Relaxed structures from a DFT study of an adatom of In on free-standing monolayer phosphorene

They can include metastable forms and reference structures, such as a clean host or a free molecule. Learned potentials proposed many of the starting structures, and made any amorphous part.

A slab (InP144, charge +2, net moment 1 μB), relaxed in r2SCAN+rVV10:
145
Lattice="19.7268 0 0 0 27.5215 0 0 0 18" pbc="T T F"
P 0 27.103 6.834
P 0 22.457 6.897
P 4.937 25.639 6.931
P 14.79 25.639 6.932
P 1.652 25.652 6.864
P 18.075 25.652 6.864
P 3.299 27.12 6.914
P 6.581 27.111 6.944
P 13.146 27.111 6.945
P 16.427 27.12 6.914
P 1.643 2.734 6.963
P 4.93 2.713 6.981
P 8.219 2.713 6.981
P 11.508 2.713 6.981
P 14.797 2.713 6.981
P 18.084 2.734 6.963
P 0 4.206 6.985
P 3.295 4.193 6.994
P 6.575 4.179 7.002
P 9.863 4.179 7
P 13.152 4.179 7.001
P 16.433 4.193 6.993
P 1.644 7.307 7.037
P 4.931 7.303 7.038
P 8.218 7.301 7.039
P 11.508 7.301 7.039
P 14.796 7.303 7.038
P 18.083 7.307 7.037
P 0 8.777 7.049
P 1.647 16.448 7.044
P 18.08 16.448 7.044
P 0 17.915 7.028
P 3.29 17.92 7.033
P 6.574 17.928 7.039
P 9.864 17.929 7.041
P 13.153 17.928 7.039
P 16.437 17.92 7.034
P 1.664 21.01 6.969
P 18.062 21.011 6.969
P 4.933 21.054 7.005
P 8.219 21.053 7.005
P 11.508 21.053 7.005
P 14.794 21.054 7.006
P 3.282 22.512 6.982
P 6.576 22.522 6.987
P 9.864 22.519 6.987
P 13.151 22.522 6.988
P 16.445 22.513 6.983
P 8.222 25.639 6.953
P 11.505 25.639 6.954
P 9.864 27.109 6.953
P 3.29 8.774 7.051
P 6.576 8.768 7.054
P 9.863 8.764 7.056
P 13.15 8.768 7.054
P 16.437 8.774 7.051
P 1.645 11.879 7.07
P 4.933 11.88 7.073
P 8.22 11.882 7.075
P 11.507 11.882 7.075
P 14.794 11.88 7.073
P 18.082 11.879 7.07
P 0 13.347 7.069
P 3.289 13.347 7.071
P 6.576 13.346 7.074
P 9.863 13.346 7.075
P 13.151 13.346 7.074
P 16.438 13.347 7.071
P 4.936 16.455 7.051
P 8.22 16.464 7.056
P 11.507 16.465 7.056
P 14.791 16.455 7.052
P 0 0.436 8.916
P 1.611 24.803 8.946
P 18.116 24.804 8.947
P 3.282 0.387 9.019
P 6.577 0.394 9.046
P 13.151 0.394 9.046
P 16.444 0.388 9.019
P 1.659 1.88 9.046
P 18.069 1.88 9.046
P 0 23.303 8.969
P 4.932 24.846 9.036
P 14.795 24.846 9.037
P 9.864 0.399 9.052
P 4.929 1.858 9.064
P 8.218 1.864 9.064
P 11.509 1.865 9.064
P 14.798 1.859 9.064
P 0 4.993 9.089
P 3.286 4.989 9.096
P 6.573 4.982 9.103
P 9.863 4.982 9.102
P 13.154 4.982 9.103
P 16.441 4.989 9.096
P 8.219 6.447 9.12
P 11.508 6.447 9.12
P 1.644 6.461 9.117
P 4.932 6.454 9.12
P 14.795 6.454 9.12
P 18.082 6.461 9.118
P 0 9.58 9.147
P 3.287 9.579 9.15
P 16.44 9.579 9.15
P 1.643 15.648 9.144
P 18.084 15.648 9.144
P 0 18.761 9.107
P 3.288 18.769 9.114
P 6.575 18.779 9.121
P 9.863 18.783 9.123
P 13.152 18.779 9.121
P 16.439 18.769 9.115
P 1.641 20.233 9.077
P 4.928 20.243 9.104
P 8.217 20.247 9.106
P 11.509 20.247 9.106
P 14.799 20.243 9.104
P 18.087 20.233 9.078
P 3.291 23.37 9.072
P 6.572 23.37 9.069
P 9.863 23.366 9.071
P 13.155 23.37 9.07
P 16.436 23.37 9.073
P 8.22 24.835 9.055
P 11.507 24.835 9.055
P 6.575 9.578 9.153
P 9.863 9.577 9.153
P 13.152 9.578 9.153
P 4.932 11.048 9.161
P 8.22 11.043 9.163
P 11.507 11.043 9.163
P 14.795 11.048 9.161
P 1.644 11.051 9.159
P 18.083 11.05 9.159
P 0 14.177 9.157
P 3.288 14.178 9.159
P 6.576 14.182 9.162
P 9.863 14.185 9.163
P 13.151 14.182 9.162
P 16.439 14.178 9.159
P 4.931 15.648 9.15
P 14.796 15.648 9.15
P 8.219 15.65 9.153
P 11.508 15.65 9.153
In 0 26.105 11.166

A slab (InP144, charge +1), relaxed in r2SCAN+rVV10:
145
Lattice="19.7268 0 0 0 27.5215 0 0 0 18" pbc="T T F"
P 0 22.461 6.936
P 1.654 25.646 6.894
P 18.073 25.646 6.896
P 0 27.094 6.853
P 3.303 27.113 6.946
P 16.424 27.112 6.947
P 1.644 2.722 6.969
P 4.931 2.698 6.993
P 8.221 2.695 6.997
P 11.507 2.695 6.998
P 14.796 2.698 6.995
P 18.083 2.722 6.97
P 0 4.192 6.976
P 3.297 4.18 6.984
P 6.577 4.166 6.996
P 9.864 4.167 6.996
P 13.151 4.165 6.997
P 16.43 4.18 6.985
P 1.645 7.298 6.995
P 4.933 7.291 6.998
P 8.22 7.285 7
P 11.508 7.285 7
P 14.794 7.291 6.998
P 18.082 7.298 6.996
P 0 8.767 6.993
P 3.292 8.764 6.995
P 6.579 8.759 6.999
P 9.864 8.755 7.001
P 13.148 8.759 7
P 16.435 8.764 6.996
P 1.645 11.885 7.009
P 4.935 11.884 7.011
P 8.221 11.884 7.012
P 11.506 11.884 7.013
P 14.792 11.884 7.012
P 18.081 11.885 7.009
P 0 13.353 7.017
P 3.29 13.354 7.018
P 6.578 13.355 7.02
P 9.864 13.356 7.021
P 13.149 13.355 7.021
P 16.436 13.354 7.019
P 1.648 16.465 7.028
P 4.938 16.471 7.035
P 8.221 16.48 7.04
P 11.506 16.48 7.04
P 14.789 16.471 7.036
P 18.078 16.465 7.028
P 0 17.93 7.034
P 3.292 17.936 7.04
P 6.576 17.947 7.046
P 13.151 17.947 7.047
P 16.435 17.936 7.041
P 9.864 17.951 7.049
P 1.666 21.018 7.004
P 18.06 21.018 7.005
P 4.935 21.062 7.044
P 8.22 21.059 7.046
P 11.507 21.059 7.047
P 14.792 21.062 7.046
P 3.283 22.52 7.028
P 6.578 22.532 7.038
P 9.864 22.53 7.041
P 13.149 22.532 7.04
P 16.444 22.519 7.03
P 4.941 25.633 6.975
P 8.224 25.63 7.006
P 11.503 25.63 7.007
P 14.785 25.632 6.977
P 6.585 27.106 6.985
P 9.864 27.105 6.999
P 13.143 27.106 6.987
P 0.001 0.444 8.927
P 3.282 0.391 9.045
P 16.445 0.391 9.046
P 0 23.304 9.006
P 1.609 24.806 8.978
P 18.118 24.805 8.98
P 6.577 0.399 9.08
P 9.863 0.405 9.091
P 13.15 0.4 9.081
P 1.659 1.885 9.057
P 4.928 1.865 9.083
P 8.218 1.876 9.089
P 11.509 1.876 9.09
P 14.799 1.865 9.085
P 18.068 1.885 9.058
P 0 5.003 9.069
P 3.286 4.999 9.075
P 6.574 4.99 9.086
P 9.863 4.988 9.087
P 13.153 4.99 9.087
P 16.441 4.999 9.076
P 1.645 6.471 9.082
P 4.934 6.464 9.086
P 8.22 6.459 9.089
P 11.507 6.459 9.089
P 14.794 6.464 9.087
P 18.082 6.471 9.083
P 0 9.583 9.084
P 3.289 9.582 9.087
P 6.577 9.579 9.09
P 9.863 9.577 9.092
P 13.15 9.579 9.091
P 16.438 9.582 9.087
P 8.221 11.048 9.097
P 11.506 11.048 9.098
P 1.645 11.051 9.093
P 4.934 11.05 9.096
P 14.793 11.05 9.096
P 18.082 11.051 9.094
P 0 14.166 9.11
P 3.289 14.167 9.111
P 6.578 14.168 9.115
P 9.863 14.171 9.115
P 13.149 14.168 9.115
P 16.438 14.167 9.112
P 1.644 15.636 9.114
P 4.933 15.637 9.12
P 8.22 15.641 9.123
P 11.507 15.641 9.124
P 14.794 15.637 9.121
P 18.083 15.635 9.114
P 0 18.753 9.121
P 3.289 18.76 9.129
P 6.575 18.768 9.138
P 9.863 18.771 9.142
P 13.151 18.768 9.139
P 16.438 18.76 9.131
P 1.641 20.225 9.105
P 4.928 20.236 9.133
P 8.218 20.242 9.138
P 11.509 20.241 9.139
P 14.799 20.235 9.135
P 18.086 20.225 9.106
P 3.291 23.375 9.118
P 6.571 23.369 9.122
P 9.863 23.363 9.127
P 13.155 23.369 9.123
P 16.436 23.375 9.12
P 8.22 24.838 9.11
P 11.507 24.838 9.11
P 4.933 24.85 9.083
P 14.794 24.85 9.085
In 0.002 26.127 11.147

A slab (InP144, net moment 1 μB), relaxed in r2SCAN+rVV10:
145
Lattice="19.7268 0 0 0 27.5215 0 0 0 18" pbc="T T F"
P 19.724 22.465 6.917
P 1.649 25.655 6.904
P 18.074 25.655 6.902
P 19.725 27.103 6.869
P 1.642 2.731 6.993
P 4.924 2.704 7.028
P 8.216 2.701 7.034
P 11.506 2.702 7.034
P 14.8 2.704 7.025
P 18.081 2.732 6.991
P -0.002 4.198 7.012
P 3.293 4.189 7.025
P 6.571 4.169 7.041
P 9.861 4.171 7.041
P 13.153 4.169 7.039
P 16.43 4.19 7.022
P 1.642 7.3 7.048
P 18.081 7.3 7.047
P -0.002 8.768 7.05
P 1.645 16.463 7.041
P 18.078 16.463 7.042
P 3.288 17.932 7.04
P 16.435 17.932 7.039
P 19.725 17.928 7.031
P 1.663 21.022 6.991
P 18.06 21.021 6.991
P 4.929 21.066 7.037
P 8.215 21.066 7.039
P 11.508 21.066 7.039
P 14.794 21.066 7.036
P 3.278 22.523 7.014
P 6.571 22.537 7.031
P 9.861 22.534 7.035
P 13.152 22.537 7.031
P 16.446 22.523 7.013
P 4.933 25.641 6.986
P 8.219 25.64 7.015
P 11.504 25.64 7.014
P 14.79 25.641 6.983
P 3.296 27.121 6.963
P 6.577 27.113 7.002
P 9.861 27.112 7.016
P 13.146 27.113 6.999
P 16.427 27.121 6.963
P 4.928 7.294 7.055
P 8.216 7.289 7.058
P 11.507 7.289 7.057
P 14.795 7.294 7.054
P 3.287 8.766 7.055
P 6.573 8.76 7.06
P 9.861 8.757 7.061
P 13.15 8.76 7.059
P 16.436 8.766 7.053
P 1.642 11.881 7.058
P 4.93 11.881 7.062
P 8.217 11.882 7.065
P 11.506 11.882 7.064
P 14.793 11.881 7.061
P 18.081 11.881 7.057
P -0.002 13.349 7.055
P 3.286 13.35 7.057
P 16.437 13.35 7.057
P 6.573 13.351 7.063
P 9.862 13.351 7.063
P 13.15 13.35 7.063
P 4.933 16.467 7.051
P 8.217 16.477 7.057
P 11.506 16.478 7.057
P 14.79 16.467 7.051
P 6.571 17.944 7.051
P 9.862 17.946 7.055
P 13.153 17.944 7.05
P 19.724 0.447 8.962
P 19.725 23.29 9.01
P 1.598 24.798 8.995
P 18.125 24.798 8.994
P 3.272 0.39 9.076
P 6.571 0.396 9.105
P 9.862 0.4 9.115
P 13.153 0.396 9.102
P 16.451 0.39 9.076
P 1.652 1.886 9.092
P 4.92 1.859 9.119
P 8.214 1.869 9.123
P 11.509 1.869 9.123
P 14.803 1.859 9.117
P 18.071 1.886 9.091
P 3.28 4.994 9.13
P 6.57 4.986 9.138
P 9.862 4.984 9.138
P 13.154 4.986 9.137
P 16.443 4.994 9.129
P 19.725 4.996 9.123
P 1.639 6.465 9.142
P 4.927 6.458 9.146
P 8.216 6.454 9.147
P 11.507 6.453 9.146
P 14.795 6.458 9.145
P 18.083 6.465 9.141
P 19.725 9.586 9.15
P -0.002 14.179 9.149
P 1.64 15.649 9.143
P 4.928 15.649 9.148
P 14.795 15.649 9.148
P 18.083 15.649 9.144
P 8.217 15.652 9.149
P 11.507 15.652 9.15
P -0.002 18.762 9.125
P 3.281 18.771 9.132
P 6.571 18.778 9.141
P 9.862 18.782 9.143
P 13.153 18.778 9.141
P 16.442 18.771 9.132
P 1.635 20.235 9.106
P 4.922 20.243 9.134
P 8.214 20.25 9.135
P 11.509 20.25 9.135
P 14.801 20.244 9.134
P 18.088 20.235 9.107
P 3.281 23.374 9.12
P 6.566 23.368 9.122
P 9.862 23.364 9.126
P 13.158 23.368 9.121
P 16.441 23.375 9.119
P 4.925 24.846 9.096
P 8.216 24.835 9.117
P 11.508 24.835 9.116
P 14.798 24.847 9.093
P 3.283 9.586 9.152
P 6.573 9.585 9.154
P 9.862 9.582 9.153
P 13.151 9.584 9.153
P 16.44 9.586 9.151
P 1.641 11.056 9.154
P 4.928 11.054 9.155
P 8.218 11.053 9.155
P 11.505 11.053 9.155
P 14.795 11.054 9.155
P 18.082 11.056 9.153
P 3.283 14.181 9.15
P 6.574 14.181 9.154
P 9.862 14.183 9.152
P 13.149 14.181 9.153
P 16.439 14.18 9.15
In 19.724 26.103 11.131

A slab (InP144, net moment 1 μB), relaxed in r2SCAN+rVV10:
145
Lattice="19.7268 0 0 0 27.5215 0 0 0 18" pbc="T T F"
P 19.72 22.468 6.9
P 1.644 25.669 6.894
P 18.07 25.668 6.899
P 19.72 27.118 6.871
P 1.637 2.75 7.019
P 18.076 2.75 7.021
P 19.72 17.926 7.043
P 1.659 21.024 6.978
P 18.054 21.025 6.98
P 4.926 21.069 7.023
P 8.212 21.07 7.03
P 11.504 21.07 7.031
P 14.789 21.072 7.027
P 3.274 22.527 6.996
P 6.568 22.541 7.016
P 9.858 22.539 7.022
P 13.146 22.543 7.019
P 16.441 22.529 7.001
P 4.928 25.656 6.973
P 8.214 25.654 7.005
P 11.5 25.654 7.007
P 14.786 25.655 6.977
P 3.29 27.137 6.963
P 6.572 27.129 7.001
P 9.857 27.126 7.016
P 13.142 27.128 7.003
P 16.423 27.135 6.966
P 4.919 2.722 7.054
P 8.212 2.72 7.062
P 11.502 2.72 7.063
P 14.794 2.722 7.055
P 3.288 4.207 7.065
P 6.566 4.187 7.082
P 9.857 4.189 7.084
P 13.147 4.187 7.083
P 16.425 4.208 7.067
P 19.719 4.217 7.055
P 1.637 7.312 7.112
P 4.923 7.305 7.119
P 8.211 7.301 7.124
P 11.502 7.301 7.124
P 14.79 7.305 7.12
P 18.076 7.312 7.113
P 3.283 8.777 7.124
P 6.569 8.771 7.13
P 9.857 8.768 7.132
P 13.145 8.771 7.131
P 16.431 8.777 7.125
P 19.72 8.779 7.12
P 1.638 11.883 7.121
P 4.926 11.883 7.126
P 8.213 11.883 7.131
P 11.501 11.884 7.131
P 14.788 11.883 7.127
P 18.076 11.883 7.122
P 3.282 13.351 7.112
P 6.569 13.352 7.119
P 9.857 13.352 7.121
P 13.145 13.352 7.12
P 16.432 13.351 7.113
P 19.72 13.35 7.109
P 1.64 16.46 7.067
P 4.929 16.465 7.078
P 8.213 16.476 7.085
P 11.501 16.476 7.086
P 14.785 16.466 7.079
P 18.073 16.461 7.068
P 3.283 17.93 7.052
P 6.567 17.942 7.065
P 9.857 17.945 7.07
P 13.148 17.942 7.065
P 16.431 17.931 7.053
P 19.721 0.45 8.97
P 19.721 23.293 8.993
P 1.594 24.8 8.979
P 18.122 24.801 8.985
P 3.267 0.389 9.082
P 6.565 0.394 9.111
P 9.856 0.398 9.122
P 13.148 0.395 9.113
P 16.446 0.39 9.084
P 1.649 1.886 9.11
P 4.915 1.857 9.137
P 8.209 1.867 9.143
P 11.504 1.867 9.144
P 14.798 1.859 9.139
P 18.066 1.886 9.112
P 3.277 18.788 9.137
P 6.565 18.795 9.147
P 13.149 18.794 9.148
P 16.438 18.787 9.138
P 19.721 18.778 9.129
P 1.63 20.251 9.098
P 4.917 20.259 9.126
P 8.209 20.265 9.131
P 11.504 20.265 9.131
P 14.797 20.259 9.128
P 18.084 20.25 9.1
P 3.278 23.378 9.101
P 6.56 23.375 9.106
P 9.856 23.371 9.112
P 13.153 23.376 9.109
P 16.437 23.379 9.107
P 8.21 24.841 9.103
P 11.502 24.842 9.105
P 4.919 24.851 9.078
P 14.795 24.852 9.083
P 3.275 4.993 9.178
P 6.564 4.985 9.186
P 9.856 4.983 9.188
P 13.149 4.986 9.188
P 16.438 4.993 9.179
P 19.72 4.997 9.173
P 1.635 6.466 9.201
P 4.922 6.458 9.205
P 8.211 6.453 9.207
P 11.502 6.454 9.208
P 14.791 6.458 9.206
P 18.078 6.465 9.202
P 3.279 9.595 9.221
P 6.567 9.594 9.224
P 9.857 9.591 9.225
P 13.146 9.594 9.225
P 16.435 9.596 9.222
P 19.72 9.596 9.22
P 1.636 11.066 9.221
P 4.923 11.064 9.223
P 8.213 11.062 9.225
P 11.5 11.063 9.225
P 14.79 11.064 9.224
P 18.078 11.066 9.221
P 3.279 14.198 9.198
P 6.569 14.199 9.203
P 9.857 14.201 9.203
P 13.145 14.199 9.203
P 16.435 14.198 9.199
P 19.72 14.197 9.197
P 1.635 15.667 9.177
P 4.923 15.667 9.183
P 8.212 15.67 9.186
P 11.502 15.67 9.186
P 14.791 15.667 9.184
P 18.079 15.667 9.177
P 9.857 18.798 9.151
In 0.004 26.097 11.129

A slab (InP144, charge +1), relaxed in HSE06:
145
Lattice="19.7035 0 0 0 27.4992 0 0 0 18" pbc="T T F"
P 0 27.089 6.837
P 1.666 20.993 6.941
P 18.038 20.993 6.94
P 0 22.435 6.867
P 1.652 25.64 6.856
P 4.934 25.625 6.92
P 8.213 25.623 6.943
P 11.49 25.623 6.943
P 14.77 25.625 6.919
P 18.052 25.64 6.855
P 3.298 27.106 6.914
P 6.575 27.099 6.944
P 13.128 27.099 6.944
P 16.406 27.106 6.913
P 1.642 2.742 6.987
P 4.925 2.717 7.009
P 8.211 2.712 7.01
P 11.493 2.712 7.01
P 14.779 2.717 7.008
P 18.062 2.742 6.987
P 0 4.21 7.021
P 3.293 4.198 7.028
P 6.569 4.183 7.037
P 9.852 4.183 7.035
P 13.134 4.183 7.036
P 16.411 4.197 7.028
P 1.646 16.43 7.028
P 4.932 16.436 7.034
P 8.211 16.445 7.037
P 11.492 16.445 7.036
P 14.772 16.436 7.034
P 18.057 16.43 7.028
P 0 17.894 7.006
P 3.287 17.901 7.012
P 6.568 17.912 7.016
P 9.852 17.916 7.017
P 13.136 17.912 7.015
P 16.417 17.901 7.011
P 4.929 21.039 6.976
P 8.21 21.037 6.974
P 11.493 21.037 6.973
P 14.775 21.039 6.975
P 3.278 22.498 6.96
P 6.57 22.51 6.963
P 9.852 22.508 6.962
P 13.134 22.51 6.962
P 16.426 22.498 6.958
P 9.852 27.098 6.954
P 1.643 7.297 7.08
P 4.927 7.291 7.081
P 8.21 7.285 7.08
P 11.494 7.285 7.079
P 14.777 7.291 7.079
P 18.061 7.297 7.079
P 0 8.765 7.085
P 3.287 8.762 7.087
P 6.57 8.757 7.087
P 9.852 8.753 7.086
P 13.133 8.756 7.085
P 16.417 8.762 7.085
P 1.643 11.861 7.087
P 4.928 11.861 7.088
P 8.211 11.862 7.088
P 11.492 11.862 7.087
P 14.775 11.862 7.087
P 18.06 11.861 7.087
P 0 13.328 7.076
P 3.286 13.329 7.077
P 6.57 13.33 7.078
P 9.852 13.331 7.077
P 13.134 13.331 7.077
P 16.418 13.329 7.076
P 0 0.431 8.909
P 0 23.277 8.926
P 1.606 24.776 8.916
P 18.097 24.776 8.914
P 3.28 0.379 9.01
P 6.57 0.382 9.039
P 9.852 0.385 9.047
P 13.134 0.382 9.039
P 16.423 0.379 9.01
P 1.658 1.87 9.047
P 18.046 1.87 9.047
P 1.639 20.217 9.036
P 18.064 20.217 9.035
P 3.288 23.349 9.037
P 6.566 23.345 9.035
P 9.852 23.34 9.037
P 13.138 23.345 9.034
P 16.415 23.348 9.035
P 4.928 24.823 9.007
P 8.211 24.813 9.027
P 11.493 24.813 9.027
P 14.776 24.823 9.005
P 4.925 1.849 9.07
P 14.779 1.849 9.07
P 8.209 1.856 9.073
P 11.495 1.856 9.073
P 0 4.987 9.116
P 3.283 4.981 9.121
P 6.568 4.972 9.128
P 9.852 4.97 9.127
P 13.137 4.973 9.127
P 16.421 4.981 9.12
P 11.493 6.442 9.149
P 14.775 6.447 9.149
P 1.644 6.454 9.148
P 18.06 6.454 9.147
P 0 14.173 9.143
P 3.286 14.174 9.144
P 6.571 14.176 9.146
P 9.852 14.178 9.145
P 13.133 14.176 9.145
P 16.418 14.174 9.144
P 1.642 15.642 9.119
P 4.928 15.644 9.124
P 8.21 15.648 9.125
P 11.494 15.648 9.125
P 14.776 15.644 9.123
P 18.061 15.642 9.119
P 0 18.747 9.068
P 3.286 18.756 9.076
P 6.569 18.766 9.082
P 9.852 18.769 9.083
P 13.135 18.766 9.081
P 16.417 18.756 9.075
P 4.923 20.231 9.06
P 8.209 20.238 9.061
P 11.495 20.238 9.061
P 14.78 20.231 9.059
P 4.929 6.446 9.15
P 8.211 6.442 9.15
P 0 9.579 9.165
P 3.285 9.577 9.166
P 6.569 9.574 9.167
P 9.852 9.572 9.166
P 13.135 9.574 9.165
P 16.418 9.577 9.165
P 1.643 11.048 9.168
P 4.928 11.046 9.168
P 8.212 11.044 9.167
P 11.493 11.044 9.166
P 14.775 11.046 9.167
P 18.06 11.048 9.167
In 19.701 26.067 11.163

A slab (InP144, net moment 1 μB), relaxed in HSE06:
145
Lattice="19.7035 0 0 0 27.4992 0 0 0 18" pbc="T T F"
P 0 22.436 6.87
P 1.647 25.634 6.878
P 4.924 25.62 6.939
P 14.78 25.62 6.94
P 18.056 25.634 6.879
P 0 27.081 6.857
P 3.29 27.101 6.931
P 16.414 27.102 6.932
P 1.642 2.735 6.971
P 4.918 2.707 7.002
P 8.208 2.705 7.007
P 11.496 2.705 7.008
P 14.786 2.707 7.004
P 18.061 2.735 6.971
P 0 4.201 7.004
P 3.291 4.193 7.014
P 6.563 4.172 7.027
P 9.852 4.174 7.027
P 13.14 4.172 7.028
P 16.412 4.194 7.015
P 1.644 16.437 7.046
P 18.059 16.437 7.047
P 0 17.902 7.02
P 3.285 17.906 7.028
P 6.564 17.917 7.038
P 9.852 17.918 7.041
P 13.14 17.917 7.039
P 16.418 17.906 7.029
P 1.663 20.994 6.953
P 4.924 21.039 6.994
P 8.207 21.04 6.995
P 11.497 21.04 6.995
P 14.78 21.038 6.994
P 18.04 20.994 6.953
P 3.275 22.497 6.968
P 6.563 22.511 6.981
P 9.852 22.507 6.982
P 13.14 22.511 6.981
P 16.428 22.497 6.968
P 8.209 25.62 6.96
P 11.495 25.62 6.961
P 6.566 27.092 6.956
P 9.852 27.09 6.966
P 13.137 27.093 6.957
P 1.642 7.298 7.063
P 4.923 7.291 7.07
P 8.208 7.288 7.073
P 11.496 7.288 7.073
P 14.78 7.291 7.071
P 18.061 7.298 7.064
P 0 8.764 7.078
P 3.285 8.763 7.08
P 6.566 8.757 7.085
P 9.852 8.754 7.086
P 13.137 8.757 7.086
P 16.418 8.763 7.081
P 1.642 11.866 7.09
P 4.925 11.865 7.094
P 8.209 11.867 7.095
P 11.495 11.867 7.095
P 14.779 11.865 7.094
P 18.061 11.866 7.091
P 0 13.333 7.083
P 3.284 13.333 7.085
P 6.566 13.334 7.089
P 9.852 13.334 7.089
P 13.137 13.334 7.09
P 16.42 13.334 7.085
P 4.928 16.441 7.054
P 14.776 16.441 7.055
P 8.209 16.451 7.058
P 11.495 16.451 7.059
P 0 0.438 8.941
P 3.268 0.389 9.032
P 6.564 0.386 9.049
P 16.436 0.389 9.033
P 0 23.25 8.958
P 1.59 24.765 8.953
P 4.918 24.82 9.032
P 8.208 24.813 9.046
P 11.496 24.813 9.047
P 14.785 24.82 9.033
P 18.114 24.764 8.953
P 9.852 0.388 9.056
P 13.139 0.386 9.05
P 1.649 1.882 9.054
P 4.918 1.851 9.074
P 8.207 1.857 9.075
P 11.496 1.857 9.076
P 14.785 1.852 9.076
P 18.055 1.882 9.054
P 0 4.979 9.11
P 3.277 4.978 9.114
P 6.564 4.969 9.118
P 9.852 4.966 9.118
P 13.14 4.969 9.119
P 16.427 4.978 9.115
P 1.638 6.449 9.138
P 4.924 6.441 9.141
P 8.209 6.436 9.14
P 11.494 6.436 9.141
P 14.78 6.441 9.142
P 18.065 6.449 9.138
P 1.639 15.644 9.143
P 4.924 15.643 9.146
P 8.209 15.646 9.145
P 11.494 15.646 9.146
P 14.78 15.642 9.146
P 18.064 15.644 9.143
P 0 18.751 9.095
P 3.278 18.764 9.099
P 6.565 18.771 9.105
P 9.852 18.774 9.107
P 13.139 18.771 9.106
P 16.426 18.764 9.1
P 1.633 20.226 9.064
P 4.917 20.234 9.085
P 8.207 20.241 9.084
P 11.497 20.241 9.085
P 14.786 20.234 9.085
P 18.071 20.226 9.064
P 3.278 23.348 9.059
P 6.56 23.346 9.055
P 9.852 23.342 9.057
P 13.144 23.346 9.056
P 16.426 23.348 9.06
P 0 9.572 9.168
P 3.281 9.572 9.168
P 6.567 9.572 9.169
P 9.852 9.569 9.168
P 13.137 9.572 9.17
P 16.423 9.573 9.169
P 1.64 11.043 9.174
P 4.924 11.041 9.174
P 8.21 11.04 9.173
P 11.493 11.04 9.173
P 14.779 11.041 9.175
P 18.064 11.043 9.174
P 0 14.173 9.16
P 3.281 14.175 9.16
P 6.568 14.175 9.162
P 9.852 14.177 9.16
P 13.136 14.175 9.162
P 16.423 14.175 9.16
In 0 26.054 11.143

A slab (InP144, charge -1), relaxed in r2SCAN+rVV10:
145
Lattice="19.7268 0 0 0 27.5215 0 0 0 18" pbc="T T F"
P 0.006 22.465 6.901
P 1.653 25.655 6.914
P 18.084 25.657 6.907
P 0.005 27.105 6.883
P 1.648 2.732 6.993
P 4.926 2.703 7.034
P 8.222 2.701 7.044
P 11.515 2.701 7.043
P 14.81 2.704 7.033
P 18.088 2.734 6.991
P 0.006 4.198 7.018
P 3.298 4.19 7.032
P 6.574 4.166 7.049
P 13.162 4.166 7.048
P 16.439 4.191 7.03
P 1.648 7.298 7.05
P 18.089 7.298 7.049
P 0.005 13.347 7.049
P 1.65 16.464 7.032
P 4.937 16.468 7.044
P 8.222 16.479 7.049
P 11.514 16.479 7.048
P 14.8 16.468 7.042
P 18.087 16.463 7.031
P 0.005 17.928 7.016
P 3.292 17.933 7.028
P 6.574 17.944 7.041
P 9.868 17.946 7.045
P 13.162 17.944 7.039
P 16.445 17.932 7.026
P 1.67 21.022 6.977
P 18.068 21.022 6.976
P 4.932 21.071 7.027
P 8.22 21.071 7.03
P 11.516 21.071 7.029
P 14.803 21.068 7.022
P 3.281 22.526 7.002
P 6.575 22.541 7.026
P 9.868 22.536 7.029
P 13.161 22.54 7.023
P 16.455 22.524 6.998
P 4.934 25.643 6.988
P 8.222 25.644 7.016
P 11.513 25.644 7.014
P 14.803 25.644 6.985
P 3.297 27.122 6.973
P 6.578 27.114 7.008
P 9.868 27.112 7.02
P 13.158 27.115 7.005
P 16.439 27.123 6.971
P 9.868 4.168 7.051
P 4.932 7.291 7.06
P 8.221 7.288 7.066
P 11.516 7.288 7.065
P 14.805 7.292 7.059
P 0.005 8.765 7.053
P 3.292 8.764 7.058
P 6.578 8.756 7.066
P 9.868 8.754 7.067
P 13.159 8.757 7.065
P 16.445 8.764 7.057
P 1.648 11.88 7.055
P 4.934 11.88 7.062
P 8.223 11.881 7.065
P 11.514 11.881 7.064
P 14.803 11.88 7.06
P 18.089 11.88 7.055
P 3.291 13.348 7.053
P 6.578 13.349 7.06
P 9.868 13.348 7.06
P 13.159 13.348 7.059
P 16.446 13.348 7.052
P 0.004 0.455 8.987
P 0.004 23.273 9.013
P 1.597 24.786 9.012
P 18.137 24.783 9.005
P 3.274 0.392 9.095
P 6.574 0.394 9.117
P 9.869 0.397 9.124
P 13.163 0.394 9.115
P 16.464 0.392 9.093
P 1.657 1.889 9.108
P 4.924 1.858 9.132
P 8.22 1.865 9.136
P 11.517 1.865 9.135
P 14.813 1.857 9.131
P 18.079 1.891 9.105
P 0.005 4.995 9.141
P 3.284 4.993 9.146
P 16.453 4.993 9.145
P 1.645 15.652 9.144
P 4.933 15.651 9.147
P 8.223 15.655 9.146
P 11.514 15.655 9.146
P 14.804 15.651 9.146
P 18.091 15.652 9.143
P 0.005 18.763 9.12
P 3.284 18.775 9.128
P 6.575 18.781 9.135
P 9.869 18.785 9.136
P 13.162 18.781 9.133
P 16.452 18.774 9.126
P 1.639 20.237 9.105
P 4.926 20.244 9.13
P 14.811 20.244 9.127
P 18.097 20.237 9.104
P 8.22 20.251 9.129
P 11.517 20.251 9.127
P 3.285 23.369 9.125
P 6.57 23.367 9.123
P 9.868 23.363 9.125
P 13.167 23.367 9.12
P 16.45 23.368 9.12
P 4.926 24.842 9.102
P 8.221 24.833 9.12
P 11.516 24.832 9.118
P 14.81 24.842 9.099
P 6.574 4.986 9.151
P 9.869 4.983 9.151
P 13.163 4.986 9.15
P 1.644 6.464 9.154
P 4.931 6.457 9.158
P 8.222 6.452 9.158
P 11.515 6.452 9.158
P 14.806 6.457 9.157
P 18.092 6.465 9.153
P 0.005 9.588 9.161
P 3.288 9.587 9.162
P 6.578 9.587 9.162
P 9.869 9.584 9.16
P 13.159 9.587 9.161
P 16.449 9.587 9.161
P 1.646 11.057 9.161
P 4.933 11.054 9.161
P 8.224 11.053 9.16
P 11.513 11.053 9.16
P 14.804 11.055 9.16
P 18.091 11.057 9.16
P 0.005 14.182 9.151
P 3.288 14.184 9.151
P 6.579 14.185 9.153
P 9.868 14.187 9.151
P 13.158 14.185 9.152
P 16.449 14.184 9.15
In 19.71 26.094 11.117
